Relaxed point defects in Sn3O2F2 (Cmc21)

Each is one defect in a periodic cell, named by the atoms that it adds and removes. Nearby atoms may have rearranged, and its site needn't be the most stable one. Unless it was free, the lattice is the bulk crystal's, which may come from another functional.

One interstitial H atom (F16HO16Sn24, charge +1), loosely relaxed in r2SCAN+rVV10:
57
Lattice="0 0 10.6927 9.05 2.4953 5.3463 0 9.9812 5.3463" pbc="T T T"
H 2.288 1.398 2.013
O 1.753 0.726 2.487
F 5.214 2.004 3.512
Sn 2.834 1.262 4.513
O 7.66 2.348 5.378
O 1.309 4.872 5.397
F 5.286 2.9 6.212
F 3.72 5.464 6.246
Sn 8.915 3.709 6.601
Sn 2.625 3.808 6.949
Sn 6.345 6.298 6.93
Sn 2.7 8.88 6.951
O 7.951 2.496 8.067
O 1.31 5.109 8.078
O 7.689 7.591 8.063
F 5.398 1.989 8.844
F 3.743 4.477 8.909
F 5.27 7.01 8.891
F 3.757 9.535 8.967
Sn 9.043 6.323 9.37
Sn 2.639 1.114 9.5
Sn 6.424 3.623 9.629
Sn 2.668 6.171 9.555
Sn 6.384 8.649 9.61
O 1.309 4.923 10.745
O 7.694 7.333 10.738
O 1.341 9.877 10.657
O 7.701 2.259 10.769
F 5.312 2.943 11.517
F 3.759 5.49 11.562
F 5.274 7.943 11.579
F 3.78 10.356 11.694
Sn 9.01 3.605 12.063
Sn 9.013 8.611 12.05
Sn 2.612 3.905 12.249
Sn 6.365 6.273 12.255
Sn 2.629 8.691 12.28
Sn 6.442 11.241 12.265
O 7.677 2.557 13.423
O 1.3 5.161 13.405
O 7.698 7.541 13.415
O 1.297 10.025 13.373
F 3.702 4.516 14.226
F 5.27 6.968 14.236
F 3.691 9.37 14.23
Sn 9.041 6.32 14.737
Sn 6.34 3.643 14.921
Sn 6.364 8.615 14.92
Sn 9.021 11.199 14.865
Sn 2.634 6.172 14.975
O 7.682 7.348 16.094
O 1.275 9.903 16.08
F 3.84 10.408 16.798
F 5.227 7.944 16.89
Sn 8.985 8.644 17.393
Sn 6.348 11.239 17.636
Sn 9.019 11.283 20.086

One interstitial H atom (F16HO16Sn24, charge -1), loosely relaxed in r2SCAN+rVV10:
57
Lattice="0 0 10.6927 9.05 2.4953 5.3463 0 9.9812 5.3463" pbc="T T T"
F 5.333 1.934 3.63
Sn 0.068 3.852 4.036
Sn 2.679 1.192 4.142
O 1.401 5.021 5.331
O 7.728 2.355 5.397
F 3.971 5.544 5.673
F 5.374 3.023 6.269
Sn 0.004 1.14 6.697
Sn 9.045 3.633 6.683
Sn 2.819 3.958 6.745
Sn 0.018 6.135 6.708
Sn 2.663 8.783 6.83
Sn 6.352 6.285 6.941
H 3.77 5.17 7.921
O 1.265 4.989 8.02
O 1.333 10.045 7.982
O 7.728 2.574 8.079
O 7.701 7.553 8.078
F 3.75 9.474 8.77
F 5.306 1.969 8.939
F 5.361 6.971 9.064
Sn 2.737 6.021 9.397
Sn 0.015 8.814 9.36
Sn 2.668 1.139 9.461
Sn 6.375 3.64 9.616
Sn 6.465 8.665 9.566
F 3.647 4.136 9.951
O 1.313 9.945 10.648
O 1.242 4.897 10.686
O 7.705 2.353 10.751
O 7.766 7.398 10.763
F 3.755 10.493 11.447
F 5.358 8.078 11.634
F 5.359 3.006 11.69
F 3.568 5.691 11.957
Sn 2.682 3.799 12.065
Sn 2.678 8.786 12.127
Sn 6.349 6.344 12.244
Sn 6.413 11.291 12.257
O 1.327 10.009 13.333
O 7.731 2.549 13.419
O 1.262 5.021 13.355
O 7.686 7.573 13.428
F 3.783 9.47 14.095
F 3.698 4.339 14.164
F 5.286 6.985 14.247
Sn 2.729 6.151 14.66
Sn 9.032 6.286 14.701
Sn 0.019 8.783 14.71
Sn 6.401 3.637 14.907
Sn 6.412 8.629 14.934
O 1.337 9.888 16.006
O 7.649 7.3 16.097
F 3.774 10.419 16.778
F 5.305 8.004 17.044
Sn 9.04 8.584 17.359
Sn 6.409 11.266 17.61

One interstitial H atom (F16HO16Sn24, atomic moments summing to 0.5 μB), loosely relaxed in r2SCAN+rVV10:
57
Lattice="0 0 10.6927 9.05 2.4953 5.3463 0 9.9812 5.3463" pbc="T T T"
H 2.32 1.436 1.985
O 1.759 0.797 2.474
F 5.206 1.981 3.49
Sn 0 3.818 4.045
Sn 2.816 1.245 4.507
O 7.627 2.344 5.368
O 1.307 4.896 5.415
F 5.266 2.9 6.203
F 3.716 5.491 6.262
Sn 8.894 3.694 6.614
Sn 6.354 6.302 6.899
Sn 2.625 3.835 6.969
Sn 2.577 8.859 6.984
O 7.91 2.48 8.052
O 1.314 5.149 8.088
O 7.689 7.547 8.076
F 5.384 1.987 8.849
F 3.719 4.504 8.93
F 5.259 6.985 8.893
F 3.731 9.528 8.978
Sn 0.006 3.874 9.415
Sn 2.63 1.079 9.513
Sn 0.051 8.59 9.469
Sn 6.504 3.6 9.573
Sn 2.664 6.222 9.557
Sn 6.385 8.628 9.587
O 7.746 2.264 10.728
O 7.693 7.338 10.742
O 1.359 9.839 10.662
O 1.323 4.979 10.761
F 5.348 2.963 11.505
F 3.775 5.526 11.588
F 5.285 7.945 11.587
F 3.769 10.355 11.71
Sn 9.025 3.554 12.044
Sn 9.007 8.645 12.055
Sn 2.625 3.931 12.235
Sn 6.375 6.28 12.269
Sn 2.623 8.67 12.266
Sn 6.424 11.234 12.258
O 7.674 2.522 13.409
O 1.311 5.127 13.427
O 7.706 7.554 13.417
O 1.289 9.964 13.385
F 3.708 4.507 14.247
F 3.684 9.348 14.231
F 5.296 6.954 14.26
Sn 6.33 3.619 14.893
Sn 6.377 8.645 14.925
Sn 2.626 6.18 14.963
O 7.699 7.389 16.106
O 1.23 9.902 16.088
F 3.78 10.415 16.798
F 5.278 7.979 16.908
Sn 8.989 8.694 17.435
Sn 6.367 11.24 17.565
Sn 8.994 11.245 20.099
